Relaxed structures from a DFT study of the gas-phase protolysis InF3 + HI → InF2I + HF

They can include metastable forms and fragments. Learned potentials proposed many of the starting structures.

The products' complex (3 F, 1 H, 1 I and 1 In atoms, singlet), relaxed in ωB97X-D3(BJ):
6
pbc="F F F"
In -0.18 -0.658 -0.114
F -0.394 -0.968 -2.003
F 1.049 1.309 -0.103
F -1.227 0.989 0.379
I 0.607 -2.286 1.701
H 0.145 1.615 0.141

The reactants' complex (3 F, 1 H, 1 I and 1 In atoms, singlet), relaxed in ωB97X-D3(BJ):
6
pbc="F F F"
In 0.592 0.125 -0.621
F -0.139 -0.332 -2.357
F 0.065 1.812 0.202
F 2.287 -0.666 -0.119
I -1.242 -1.208 1.168
H -1.563 0.27 1.727
